Relaxed structures: Pm-3m TmIn3(110) on Im-3m Nb(110)

1 cell of TmIn3(110) on 4 of Nb(110), with [001] along [1-10]; the film is strained by +2.3% and +2.3% in the plane and −1.3% along its normal. The learned potential PET-MAD placed the film on the substrate, for up to three pairs of terminations. DFT then relaxed up to 6 Å on each side of the interface, with the rest of the substrate held and the rest of the film rigid, and the same atoms of each slab alone.

The interface (12 In, 20 Nb and 4 Tm atoms), relaxed in r2SCAN+rVV10:
36
Lattice="-3.8039 2.6897 0 -3.8039 -5.3795 0 0 0 35.84" pbc="T T F"
Nb -4.757 -2.694 6.739
Nb -1.904 -2.694 6.739
Nb -2.855 -0.004 6.739
Nb -0.003 -0.004 6.739
Nb -2.855 -4.036 8.964
Nb -3.806 -1.346 8.964
Nb -0.953 -1.346 8.964
Nb -1.904 1.343 8.964
Nb -4.755 -2.69 11.311
Nb -1.902 -2.69 11.311
Nb -2.853 0 11.311
Nb 0 0 11.311
Nb -5.7 -4.027 13.593
Nb -3.807 -1.35 13.593
Nb -4.752 1.346 13.635
Nb -6.654 -1.343 13.66
Nb -4.752 -2.687 15.844
Nb -2.849 0.002 15.78
Nb -5.698 0.005 16.033
Nb -3.801 2.687 16.033
In -3.742 -1.268 18.152
In -1.949 1.268 18.152
In -6.649 -1.345 18.743
Tm -4.747 1.345 19.492
In -5.678 -4.008 21.1
In -3.812 -1.37 21.1
Tm -6.646 -1.344 22.575
In -4.744 1.346 22.589
In -5.695 -4.033 24.242
In -3.793 -1.343 24.242
In -6.651 -1.344 25.808
Tm -4.744 1.342 25.796
In -3.761 -1.298 27.574
In -1.928 1.298 27.574
Tm -6.65 -1.346 28.887
In -4.744 1.346 29.123

The strained slab of Pm-3m TmIn3(110) alone (12 In and 4 Tm atoms), relaxed in r2SCAN+rVV10:
16
Lattice="-3.8039 2.6897 0 -3.8039 -5.3795 0 0 0 25.6" pbc="T T F"
In -5.689 -4.029 7.231
In -3.792 -1.346 7.232
In -6.642 -1.342 8.477
Tm -4.74 1.347 8.837
In -5.678 -4.014 10.362
In -3.8 -1.358 10.363
Tm -6.64 -1.34 11.903
In -4.738 1.35 11.928
In -5.687 -4.028 13.546
In -3.785 -1.338 13.546
In -6.643 -1.339 15.112
Tm -4.736 1.347 15.1
In -3.753 -1.293 16.878
In -1.921 1.303 16.878
Tm -6.643 -1.341 18.19
In -4.736 1.351 18.426

The interface (12 In, 20 Nb and 4 Tm atoms), relaxed in r2SCAN+rVV10:
36
Lattice="-3.8039 2.6897 0 -3.8039 -5.3795 0 0 0 35.84" pbc="T T F"
Nb -4.757 -2.694 6.529
Nb -1.904 -2.694 6.529
Nb -2.855 -0.004 6.529
Nb -0.003 -0.004 6.529
Nb -2.855 -4.036 8.755
Nb -3.806 -1.346 8.755
Nb -0.953 -1.346 8.755
Nb -1.904 1.343 8.755
Nb -4.755 -2.69 11.102
Nb -1.902 -2.69 11.102
Nb -2.853 0 11.102
Nb 0 0 11.102
Nb -5.705 -4.032 13.374
Nb -2.848 -4.027 13.432
Nb -3.803 -1.343 13.434
Nb -0.953 -1.348 13.432
Nb -4.763 -2.698 15.638
Nb -2.842 0.015 15.639
Nb -3.803 -5.376 15.686
Nb -5.704 0.002 15.825
In -3.804 -1.338 18.083
Tm -5.707 -4.025 18.265
In -2.835 -3.998 19.528
In -0.971 -1.361 19.526
Tm -3.805 -1.333 21.241
In -5.707 -4.023 21.322
In -2.849 -4.016 22.793
In -0.956 -1.337 22.793
Tm -5.706 -4.02 24.424
In -3.804 -1.331 24.424
In -2.876 -4.051 26.043
In -0.932 -1.305 26.042
Tm -3.81 -1.339 27.588
In -5.711 -4.022 27.917
In -2.896 -4.074 29.195
In -0.921 -1.282 29.194

The strained slab of Pm-3m TmIn3(110) alone (12 In and 4 Tm atoms), relaxed in r2SCAN+rVV10:
16
Lattice="-3.8039 2.6897 0 -3.8039 -5.3795 0 0 0 25.6" pbc="T T F"
In -3.806 -1.322 7.222
Tm -5.708 -4.012 7.51
In -2.827 -3.974 8.751
In -0.979 -1.36 8.752
In -5.707 -4.011 10.532
Tm -3.805 -1.322 10.522
In -2.851 -4.007 12.021
In -0.954 -1.325 12.021
Tm -5.705 -4.01 13.663
In -3.803 -1.32 13.663
In -2.875 -4.04 15.282
In -0.931 -1.294 15.281
Tm -3.809 -1.328 16.827
In -5.71 -4.012 17.156
In -2.895 -4.064 18.434
In -0.92 -1.272 18.433
